Relaxed structures from a DFT study of the ligand transfer F* + HCOOH → HCOO* + HF, which hands HCOO to a top Al atom (originally bonded to 5 F) on α-AlF3(01-12) at its fivefold site

They can include metastable forms and reference structures, such as a clean host or a free molecule. Learned potentials proposed many of the starting structures, and made any amorphous part.

A slab (Al48CF144H2O2), relaxed in r2SCAN+rVV10 with the first 56 atoms held:
197
Lattice="13.872 0 0 0.5614 13.8607 0 0 0 25" pbc="T T F"
F 6.68 0.451 6
F 13.616 0.451 6.001
F 3.353 3.916 6
F 10.285 3.914 6.001
F 6.958 7.379 6.001
F 13.898 7.383 6
F 3.633 10.847 6
F 10.57 10.849 6.001
F 1.965 0.369 7.363
F 8.901 0.369 7.363
F 3.991 1.794 7.396
F 10.927 1.794 7.397
F 5.574 3.834 7.363
F 12.509 3.834 7.362
F 0.663 5.26 7.395
F 7.6 5.259 7.396
F 2.246 7.3 7.363
F 9.181 7.299 7.362
F 4.272 8.725 7.396
F 11.207 8.725 7.395
F 5.854 10.765 7.363
F 12.791 10.765 7.363
F 0.944 12.19 7.396
F 7.88 12.19 7.396
Al 0.153 0.141 7.579
Al 7.089 0.141 7.579
Al 3.762 3.606 7.579
Al 10.697 3.606 7.58
Al 0.434 7.072 7.579
Al 7.37 7.071 7.579
Al 4.042 10.536 7.579
Al 10.978 10.537 7.579
Al 3.605 0.18 7.966
Al 10.541 0.18 7.967
Al 0.277 3.646 7.966
Al 7.214 3.645 7.967
Al 3.886 7.111 7.966
Al 10.822 7.111 7.965
Al 0.559 10.576 7.966
Al 7.494 10.576 7.966
F 6.93 1.913 8.076
F 13.866 1.913 8.076
F 2.002 3.298 8.083
F 8.938 3.297 8.086
F 3.603 5.378 8.076
F 10.539 5.378 8.075
F 5.611 6.763 8.085
F 12.546 6.763 8.082
F 7.211 8.843 8.075
F 14.147 8.843 8.077
F 2.283 10.227 8.084
F 9.219 10.228 8.083
F 3.883 12.308 8.076
F 10.819 12.308 8.077
F 5.891 13.693 8.084
F 12.827 13.693 8.084
F 4.143 3.338 9.419
F 0.815 6.802 9.421
F 7.746 6.808 9.424
F 4.421 10.271 9.423
F 11.357 10.266 9.417
F 1.097 13.728 9.42
F 8.028 13.734 9.423
F 11.057 3.359 9.463
F 3.294 0.604 9.616
F 10.224 0.6 9.613
F 6.921 4.072 9.619
F 13.843 4.071 9.613
F 3.57 7.537 9.614
F 10.508 7.518 9.617
F 7.178 11.002 9.614
F 14.116 11 9.615
F 5.46 0.6 10.884
F 12.396 0.585 10.874
F 0.684 2.008 10.871
F 7.607 2.016 10.884
F 2.136 4.065 10.867
F 4.276 5.484 10.88
F 11.211 5.474 10.945
F 5.733 7.534 10.874
F 12.674 7.525 10.865
F 0.946 8.944 10.881
F 7.879 8.951 10.881
F 2.409 10.993 10.876
F 9.342 10.998 10.875
F 4.557 12.413 10.882
F 11.494 12.404 10.866
F 9.075 4.065 10.951
Al 0.276 0.274 11.132
Al 7.213 0.279 11.139
Al 3.883 3.743 11.135
Al 0.55 7.202 11.136
Al 7.486 7.21 11.141
Al 4.16 10.673 11.139
Al 11.095 10.67 11.131
Al 10.828 3.732 11.228
Al 10.68 0.27 11.34
Al 0.425 3.739 11.346
Al 4.022 7.213 11.349
Al 0.695 10.672 11.348
Al 7.63 10.678 11.349
Al 3.745 0.282 11.351
Al 7.354 3.749 11.358
Al 10.958 7.209 11.352
F 3.493 2.044 11.614
F 10.434 2.013 11.627
F 5.595 3.421 11.599
F 12.563 3.391 11.609
F 7.092 5.516 11.614
F 14.046 5.503 11.617
F 2.269 6.888 11.61
F 9.2 6.897 11.617
F 3.772 8.977 11.615
F 10.704 8.979 11.596
F 5.876 10.355 11.614
F 12.814 10.351 11.61
F 7.379 12.441 11.614
F 14.323 12.436 11.615
F 2.554 13.813 11.614
F 9.488 13.804 11.612
F 6.921 0.744 12.881
F 13.833 0.743 12.868
F 3.58 4.208 12.874
F 7.164 7.683 12.875
F 14.113 7.668 12.873
F 3.851 11.141 12.877
F 10.787 11.137 12.87
F 10.589 4.113 12.979
F 4.14 0.008 13.07
F 0.855 3.463 13.058
F 7.692 3.475 13.076
F 4.41 6.943 13.069
F 11.367 6.999 13.059
F 1.09 10.397 13.066
F 8.015 10.403 13.07
F 11.62 13.812 13.061
F 2.125 0.642 14.405
F 4.272 2.144 14.41
F 11.21 2.067 14.385
F 5.718 4.111 14.447
F 12.718 4.105 14.36
F 0.955 5.614 14.44
F 7.862 5.63 14.428
F 2.392 7.579 14.407
F 9.319 7.622 14.398
F 4.539 9.08 14.414
F 11.497 9.085 14.427
F 6.002 11.036 14.432
F 12.947 11.043 14.396
F 1.238 12.537 14.394
F 8.151 12.541 14.391
Al 0.388 0.41 14.507
Al 7.304 0.416 14.532
F 9.059 0.616 14.514
Al 3.982 3.884 14.524
Al 0.649 7.35 14.521
Al 7.585 7.362 14.523
Al 4.259 10.816 14.525
Al 11.203 10.809 14.514
Al 10.976 3.841 14.744
Al 3.885 0.401 14.908
Al 10.842 0.374 14.87
Al 0.558 3.86 14.883
Al 7.493 3.869 14.913
Al 4.154 7.332 14.908
Al 11.084 7.333 14.892
Al 0.834 10.795 14.901
Al 7.772 10.799 14.909
F 9.245 3.527 15.041
F 10.738 5.589 15.017
F 5.678 0.078 15.102
F 12.639 0.063 15.096
F 0.246 2.049 15.129
F 7.159 2.054 15.136
F 2.358 3.549 15.098
F 3.84 5.533 15.123
F 5.952 7.039 15.1
F 12.9 7.024 15.103
F 0.523 8.999 15.129
F 7.447 9.007 15.143
F 2.632 10.49 15.103
F 9.573 10.493 15.087
F 11.083 12.449 15.14
F 4.127 12.462 15.129
F 10.622 0.715 16.53
F 3.585 0.82 16.49
O 11.346 3.598 16.518
F 0.294 4.228 16.499
F 7.212 4.269 16.505
F 3.849 7.745 16.49
F 10.805 7.742 16.484
F 0.529 11.231 16.478
F 7.508 11.244 16.49
H 11.406 1.539 17.544
C 11.886 3.354 17.6
O 11.898 2.189 18.137
H 12.37 4.135 18.182

A slab (Al48CF144H2O2), relaxed in r2SCAN+rVV10 with the first 56 atoms held:
197
Lattice="13.872 0 0 0.5614 13.8607 0 0 0 25" pbc="T T F"
F 6.68 0.451 6
F 13.616 0.451 6.001
F 3.353 3.916 6
F 10.285 3.914 6.001
F 6.958 7.379 6.001
F 13.898 7.383 6
F 3.633 10.847 6
F 10.57 10.849 6.001
F 1.965 0.369 7.363
F 8.901 0.369 7.363
F 3.991 1.794 7.396
F 10.927 1.794 7.397
F 5.574 3.834 7.363
F 12.509 3.834 7.362
F 0.663 5.26 7.395
F 7.6 5.259 7.396
F 2.246 7.3 7.363
F 9.181 7.299 7.362
F 4.272 8.725 7.396
F 11.207 8.725 7.395
F 5.854 10.765 7.363
F 12.791 10.765 7.363
F 0.944 12.19 7.396
F 7.88 12.19 7.396
Al 0.153 0.141 7.579
Al 7.089 0.141 7.579
Al 3.762 3.606 7.579
Al 10.697 3.606 7.58
Al 0.434 7.072 7.579
Al 7.37 7.071 7.579
Al 4.042 10.536 7.579
Al 10.978 10.537 7.579
Al 3.605 0.18 7.966
Al 10.541 0.18 7.967
Al 0.277 3.646 7.966
Al 7.214 3.645 7.967
Al 3.886 7.111 7.966
Al 10.822 7.111 7.965
Al 0.559 10.576 7.966
Al 7.494 10.576 7.966
F 6.93 1.913 8.076
F 13.866 1.913 8.076
F 2.002 3.298 8.083
F 8.938 3.297 8.086
F 3.603 5.378 8.076
F 10.539 5.378 8.075
F 5.611 6.763 8.085
F 12.546 6.763 8.082
F 7.211 8.843 8.075
F 14.147 8.843 8.077
F 2.283 10.227 8.084
F 9.219 10.228 8.083
F 3.883 12.308 8.076
F 10.819 12.308 8.077
F 5.891 13.693 8.084
F 12.827 13.693 8.084
F 4.138 3.34 9.42
F 0.813 6.804 9.423
F 7.746 6.806 9.423
F 4.42 10.27 9.423
F 11.355 10.264 9.419
F 1.097 13.731 9.421
F 8.027 13.735 9.423
F 11.053 3.357 9.459
F 3.294 0.607 9.615
F 10.227 0.599 9.615
F 6.924 4.077 9.616
F 13.858 4.068 9.618
F 3.569 7.538 9.614
F 10.505 7.521 9.615
F 7.179 10.999 9.615
F 14.117 10.998 9.615
F 5.459 0.6 10.88
F 12.399 0.587 10.873
F 0.693 2.009 10.878
F 7.61 2.017 10.887
F 2.144 4.073 10.895
F 4.277 5.485 10.881
F 11.21 5.474 10.924
F 5.733 7.534 10.872
F 12.672 7.524 10.867
F 0.946 8.944 10.884
F 7.877 8.947 10.887
F 2.409 10.993 10.877
F 9.341 10.993 10.878
F 4.558 12.413 10.877
F 11.491 12.401 10.866
F 9.071 4.06 10.973
Al 0.277 0.275 11.137
Al 7.213 0.277 11.138
Al 3.886 3.743 11.138
Al 0.548 7.202 11.14
Al 7.484 7.208 11.138
Al 4.159 10.675 11.139
Al 11.095 10.667 11.135
Al 10.835 3.73 11.219
Al 3.744 0.282 11.347
Al 10.684 0.267 11.346
Al 7.348 3.748 11.348
Al 4.02 7.215 11.347
Al 0.43 3.738 11.358
Al 10.957 7.205 11.35
Al 0.694 10.673 11.35
Al 7.629 10.676 11.351
F 3.492 2.044 11.616
F 10.435 2.016 11.626
F 5.596 3.41 11.58
F 12.568 3.387 11.603
F 7.088 5.512 11.612
F 14.042 5.503 11.618
F 2.269 6.888 11.612
F 9.198 6.891 11.613
F 3.772 8.978 11.614
F 10.704 8.974 11.599
F 12.813 10.349 11.611
F 5.875 10.355 11.614
F 7.379 12.439 11.616
F 14.323 12.436 11.615
F 2.555 13.81 11.613
F 9.487 13.805 11.608
F 6.907 0.744 12.877
F 13.839 0.742 12.873
F 3.65 4.211 12.893
F 7.159 7.661 12.878
F 14.11 7.667 12.876
F 3.853 11.144 12.877
F 10.785 11.128 12.873
F 10.619 4.142 12.959
F 4.136 -0.001 13.065
F 0.859 3.47 13.07
F 7.604 3.485 13.089
F 4.41 6.951 13.068
F 11.36 6.982 13.06
F 1.089 10.398 13.069
F 8.011 10.396 13.072
F 11.636 13.801 13.055
F 11.255 2.067 14.327
F 2.125 0.636 14.418
F 9.059 0.617 14.417
F 4.29 2.143 14.369
F 12.733 4.128 14.378
F 0.967 5.619 14.437
F 2.388 7.594 14.405
F 9.308 7.583 14.383
F 4.54 9.084 14.419
F 11.482 9.077 14.436
F 6.002 11.035 14.43
F 12.943 11.033 14.404
F 1.233 12.537 14.4
F 8.157 12.528 14.4
Al 0.38 0.414 14.519
Al 7.318 0.399 14.519
F 7.833 5.604 14.491
Al 0.643 7.347 14.526
Al 7.576 7.354 14.525
Al 4.258 10.822 14.527
Al 11.199 10.81 14.522
Al 3.984 3.875 14.554
Al 11.005 3.821 14.71
F 5.73 4.09 14.716
Al 3.891 0.404 14.896
Al 10.841 0.391 14.879
F 9.264 3.462 14.918
Al 7.527 3.828 14.912
Al 0.563 3.864 14.916
Al 4.14 7.341 14.903
Al 11.079 7.318 14.893
Al 0.831 10.796 14.905
Al 7.77 10.791 14.912
F 10.736 5.562 15.041
F 5.687 0.075 15.085
F 12.636 0.062 15.108
F 0.251 2.055 15.133
F 2.371 3.53 15.106
F 3.823 5.542 15.106
F 5.944 7.035 15.103
F 12.891 7.021 15.105
F 0.518 8.997 15.132
F 7.449 8.996 15.142
F 2.633 10.494 15.103
F 9.568 10.487 15.093
F 4.134 12.467 15.138
F 11.078 12.451 15.138
F 7.18 2.032 15.164
F 10.532 0.798 16.477
F 3.623 0.86 16.474
O 11.321 3.505 16.495
F 0.344 4.262 16.517
F 3.853 7.74 16.492
F 10.759 7.724 16.479
F 0.537 11.224 16.485
F 7.493 11.221 16.495
F 7.569 4.16 16.584
H 8.956 3.706 17.314
C 10.828 3.187 17.582
O 9.612 3.332 17.967
H 11.471 2.76 18.351

A slab (Al48CF144H2O2), relaxed in r2SCAN+rVV10 with the first 56 atoms held:
197
Lattice="13.872 0 0 0.5614 13.8607 0 0 0 25" pbc="T T F"
F 6.68 0.451 6
F 13.616 0.451 6.001
F 3.353 3.916 6
F 10.285 3.914 6.001
F 6.958 7.379 6.001
F 13.898 7.383 6
F 3.633 10.847 6
F 10.57 10.849 6.001
F 1.965 0.369 7.363
F 8.901 0.369 7.363
F 3.991 1.794 7.396
F 10.927 1.794 7.397
F 5.574 3.834 7.363
F 12.509 3.834 7.362
F 0.663 5.26 7.395
F 7.6 5.259 7.396
F 2.246 7.3 7.363
F 9.181 7.299 7.362
F 4.272 8.725 7.396
F 11.207 8.725 7.395
F 5.854 10.765 7.363
F 12.791 10.765 7.363
F 0.944 12.19 7.396
F 7.88 12.19 7.396
Al 0.153 0.141 7.579
Al 7.089 0.141 7.579
Al 3.762 3.606 7.579
Al 10.697 3.606 7.58
Al 0.434 7.072 7.579
Al 7.37 7.071 7.579
Al 4.042 10.536 7.579
Al 10.978 10.537 7.579
Al 3.605 0.18 7.966
Al 10.541 0.18 7.967
Al 0.277 3.646 7.966
Al 7.214 3.645 7.967
Al 3.886 7.111 7.966
Al 10.822 7.111 7.965
Al 0.559 10.576 7.966
Al 7.494 10.576 7.966
F 6.93 1.913 8.076
F 13.866 1.913 8.076
F 2.002 3.298 8.083
F 8.938 3.297 8.086
F 3.603 5.378 8.076
F 10.539 5.378 8.075
F 5.611 6.763 8.085
F 12.546 6.763 8.082
F 7.211 8.843 8.075
F 14.147 8.843 8.077
F 2.283 10.227 8.084
F 9.219 10.228 8.083
F 3.883 12.308 8.076
F 10.819 12.308 8.077
F 5.891 13.693 8.084
F 12.827 13.693 8.084
F 4.144 3.34 9.419
F 0.816 6.801 9.419
F 7.749 6.81 9.426
F 4.42 10.27 9.423
F 11.354 10.269 9.419
F 1.094 13.728 9.421
F 8.025 13.736 9.424
F 11.059 3.363 9.458
F 3.292 0.604 9.615
F 10.23 0.587 9.618
F 6.918 4.075 9.618
F 13.844 4.073 9.612
F 3.575 7.538 9.615
F 10.503 7.515 9.615
F 7.179 11.001 9.614
F 14.114 11 9.614
F 5.455 0.601 10.881
F 12.394 0.581 10.881
F 0.683 2.007 10.869
F 7.605 2.019 10.883
F 2.137 4.067 10.863
F 9.074 4.068 10.939
F 4.278 5.487 10.881
F 5.738 7.538 10.884
F 12.673 7.524 10.864
F 0.947 8.942 10.875
F 7.883 8.952 10.884
F 2.407 10.991 10.872
F 9.342 11.002 10.883
F 4.554 12.413 10.884
F 11.491 12.398 10.89
F 11.215 5.478 10.96
Al 0.273 0.273 11.137
Al 7.209 0.281 11.141
Al 3.883 3.744 11.135
Al 0.553 7.2 11.132
Al 7.49 7.212 11.143
Al 4.158 10.674 11.139
Al 11.094 10.668 11.135
Al 10.826 3.727 11.22
Al 0.426 3.737 11.343
Al 10.958 7.213 11.344
Al 0.694 10.671 11.345
Al 3.742 0.283 11.351
Al 10.679 0.266 11.359
Al 7.355 3.751 11.356
Al 4.025 7.214 11.351
Al 7.627 10.682 11.35
F 3.492 2.046 11.613
F 10.429 2.013 11.618
F 5.596 3.424 11.599
F 12.562 3.391 11.603
F 7.095 5.519 11.615
F 14.046 5.503 11.614
F 2.271 6.889 11.612
F 9.205 6.897 11.626
F 3.771 8.977 11.616
F 10.698 8.977 11.584
F 12.813 10.341 11.607
F 5.873 10.354 11.613
F 7.373 12.443 11.614
F 14.322 12.433 11.617
F 2.551 13.813 11.613
F 9.481 13.804 11.612
F 6.9 0.747 12.878
F 13.837 0.742 12.873
F 3.581 4.212 12.873
F 7.192 7.688 12.884
F 14.11 7.672 12.866
F 3.841 11.139 12.877
F 10.786 11.081 12.891
F 10.578 4.104 12.961
F 4.127 0.008 13.072
F 0.863 3.459 13.05
F 7.693 3.478 13.075
F 4.42 6.949 13.071
F 11.357 7.068 13.071
F 1.089 10.392 13.064
F 8.01 10.409 13.071
F 11.621 13.81 13.072
F 12.724 4.119 14.329
F 2.113 0.631 14.425
F 9.048 0.625 14.439
F 4.261 2.147 14.402
F 11.225 2.073 14.361
F 0.974 5.615 14.406
F 7.873 5.636 14.412
F 2.402 7.589 14.395
F 4.541 9.085 14.429
F 5.99 11.048 14.411
F 12.933 11.013 14.376
F 1.217 12.533 14.402
F 8.139 12.547 14.404
Al 0.369 0.414 14.521
Al 7.305 0.428 14.529
Al 3.98 3.885 14.524
F 5.719 4.11 14.457
Al 0.665 7.344 14.507
Al 7.579 7.363 14.536
F 9.328 7.633 14.522
Al 4.248 10.821 14.527
Al 11.19 10.822 14.549
F 11.47 9.079 14.648
Al 10.983 3.813 14.717
Al 3.879 0.404 14.912
Al 10.824 0.4 14.915
Al 0.556 3.863 14.874
Al 7.501 3.868 14.911
F 10.733 5.568 14.945
Al 4.155 7.334 14.91
Al 11.1 7.303 14.892
Al 0.822 10.791 14.894
Al 7.748 10.813 14.907
F 9.251 3.52 15.04
F 5.675 0.09 15.097
F 12.63 0.07 15.112
F 0.247 2.064 15.127
F 7.158 2.064 15.143
F 2.356 3.556 15.103
F 3.839 5.537 15.119
F 5.953 7.033 15.11
F 12.911 7 15.086
F 0.519 8.985 15.121
F 7.426 9.014 15.133
F 2.622 10.492 15.103
F 9.547 10.508 15.099
F 4.123 12.464 15.139
F 11.08 12.451 15.154
F 3.594 0.832 16.494
F 10.533 0.77 16.511
O 11.403 3.608 16.496
F 0.281 4.293 16.474
F 7.234 4.306 16.497
F 3.841 7.737 16.493
F 0.499 11.2 16.474
F 7.465 11.23 16.492
F 10.891 7.406 16.581
H 11.287 5.988 17.308
C 11.776 4.102 17.564
O 11.669 5.323 17.947
H 12.224 3.458 18.32

A slab (Al48CF143HO2), relaxed in r2SCAN+rVV10 with the first 56 atoms held:
195
Lattice="13.872 0 0 0.5614 13.8607 0 0 0 25" pbc="T T F"
F 6.68 0.451 6
F 13.616 0.451 6.001
F 3.353 3.916 6
F 10.285 3.914 6.001
F 6.958 7.379 6.001
F 13.898 7.383 6
F 3.633 10.847 6
F 10.57 10.849 6.001
F 1.965 0.369 7.363
F 8.901 0.369 7.363
F 3.991 1.794 7.396
F 10.927 1.794 7.397
F 5.574 3.834 7.363
F 12.509 3.834 7.362
F 0.663 5.26 7.395
F 7.6 5.259 7.396
F 2.246 7.3 7.363
F 9.181 7.299 7.362
F 4.272 8.725 7.396
F 11.207 8.725 7.395
F 5.854 10.765 7.363
F 12.791 10.765 7.363
F 0.944 12.19 7.396
F 7.88 12.19 7.396
Al 0.153 0.141 7.579
Al 7.089 0.141 7.579
Al 3.762 3.606 7.579
Al 10.697 3.606 7.58
Al 0.434 7.072 7.579
Al 7.37 7.071 7.579
Al 4.042 10.536 7.579
Al 10.978 10.537 7.579
Al 3.605 0.18 7.966
Al 10.541 0.18 7.967
Al 0.277 3.646 7.966
Al 7.214 3.645 7.967
Al 3.886 7.111 7.966
Al 10.822 7.111 7.965
Al 0.559 10.576 7.966
Al 7.494 10.576 7.966
F 6.93 1.913 8.076
F 13.866 1.913 8.076
F 2.002 3.298 8.083
F 8.938 3.297 8.086
F 3.603 5.378 8.076
F 10.539 5.378 8.075
F 5.611 6.763 8.085
F 12.546 6.763 8.082
F 7.211 8.843 8.075
F 14.147 8.843 8.077
F 2.283 10.227 8.084
F 9.219 10.228 8.083
F 3.883 12.308 8.076
F 10.819 12.308 8.077
F 5.891 13.693 8.084
F 12.827 13.693 8.084
F 4.141 3.338 9.418
F 0.812 6.806 9.425
F 7.747 6.809 9.425
F 4.422 10.27 9.424
F 11.354 10.263 9.423
F 1.098 13.727 9.418
F 8.028 13.731 9.42
F 11.057 3.359 9.459
F 3.295 0.604 9.616
F 10.218 0.605 9.608
F 6.917 4.077 9.615
F 13.845 4.07 9.615
F 3.573 7.537 9.615
F 10.515 7.521 9.621
F 7.182 11.001 9.615
F 14.117 10.998 9.616
F 5.461 0.6 10.883
F 12.394 0.584 10.87
F 0.684 2.007 10.868
F 7.605 2.015 10.872
F 2.135 4.065 10.869
F 9.073 4.065 10.945
F 4.277 5.485 10.88
F 11.215 5.478 10.933
F 5.736 7.535 10.88
F 12.675 7.528 10.883
F 0.947 8.946 10.887
F 7.882 8.951 10.883
F 2.41 10.993 10.878
F 9.345 10.996 10.887
F 4.558 12.412 10.881
F 11.489 12.401 10.853
Al 0.278 0.275 11.129
Al 7.212 0.279 11.133
Al 3.881 3.743 11.134
Al 0.551 7.202 11.143
Al 7.489 7.209 11.143
Al 4.162 10.673 11.139
Al 11.097 10.668 11.141
Al 10.828 3.737 11.222
Al 3.746 0.281 11.349
Al 10.677 0.268 11.323
Al 7.351 3.749 11.348
Al 0.697 10.674 11.35
Al 0.424 3.738 11.351
Al 4.024 7.212 11.352
Al 10.961 7.206 11.365
Al 7.631 10.677 11.351
F 3.493 2.042 11.614
F 10.429 2.014 11.615
F 5.593 3.419 11.59
F 12.56 3.391 11.608
F 7.093 5.515 11.613
F 14.045 5.503 11.618
F 2.272 6.889 11.613
F 9.203 6.895 11.619
F 3.774 8.976 11.616
F 10.709 8.977 11.615
F 5.878 10.355 11.615
F 12.815 10.355 11.616
F 7.379 12.441 11.614
F 14.323 12.438 11.614
F 2.555 13.811 11.612
F 9.486 13.805 11.604
F 6.933 0.746 12.878
F 13.835 0.745 12.863
F 3.584 4.208 12.872
F 7.177 7.682 12.88
F 14.121 7.671 12.881
F 3.853 11.139 12.877
F 10.798 11.148 12.887
F 10.592 4.156 12.964
F 11.604 13.763 13.037
F 4.151 0.003 13.065
F 0.851 3.457 13.06
F 7.677 3.462 13.061
F 4.411 6.945 13.074
F 11.358 6.978 13.083
F 1.088 10.408 13.072
F 8.021 10.403 13.072
F 11.214 2.051 14.176
F 2.139 0.645 14.381
F 4.285 2.141 14.401
F 5.719 4.111 14.447
F 12.722 4.082 14.378
F 0.956 5.613 14.417
F 7.856 5.615 14.413
F 2.397 7.579 14.429
F 9.33 7.574 14.424
F 4.543 9.079 14.422
F 6.005 11.032 14.426
F 12.948 11.061 14.413
F 1.247 12.543 14.405
F 8.153 12.542 14.38
Al 0.405 0.417 14.498
Al 7.3 0.41 14.529
Al 3.983 3.88 14.521
Al 0.654 7.346 14.531
Al 7.592 7.351 14.527
F 11.483 9.095 14.456
Al 4.262 10.814 14.525
Al 11.21 10.83 14.538
F 9.066 0.608 14.558
Al 10.986 3.793 14.713
Al 10.867 0.412 14.807
Al 3.89 0.402 14.901
Al 0.563 3.863 14.904
Al 7.49 3.862 14.894
Al 4.16 7.328 14.917
Al 11.095 7.304 14.926
Al 0.84 10.797 14.908
Al 7.772 10.799 14.906
F 9.237 3.497 14.981
F 5.68 0.069 15.102
F 12.64 0.072 15.063
F 0.26 2.041 15.139
F 7.155 2.046 15.13
F 2.366 3.538 15.089
F 3.845 5.529 15.124
F 10.792 5.529 15.109
F 5.962 7.038 15.104
F 12.907 7.026 15.116
F 0.524 9.003 15.128
F 7.471 9.005 15.137
F 2.636 10.491 15.105
F 9.579 10.535 15.106
F 4.132 12.462 15.126
F 11.107 12.501 15.19
F 3.583 0.824 16.48
O 10.748 1.036 16.52
O 11.275 3.231 16.46
F 7.236 4.249 16.495
F 0.327 4.259 16.501
F 3.873 7.736 16.503
F 10.796 7.743 16.504
F 0.541 11.236 16.485
F 7.5 11.25 16.484
C 11.047 2.152 17.05
H 11.109 2.161 18.142
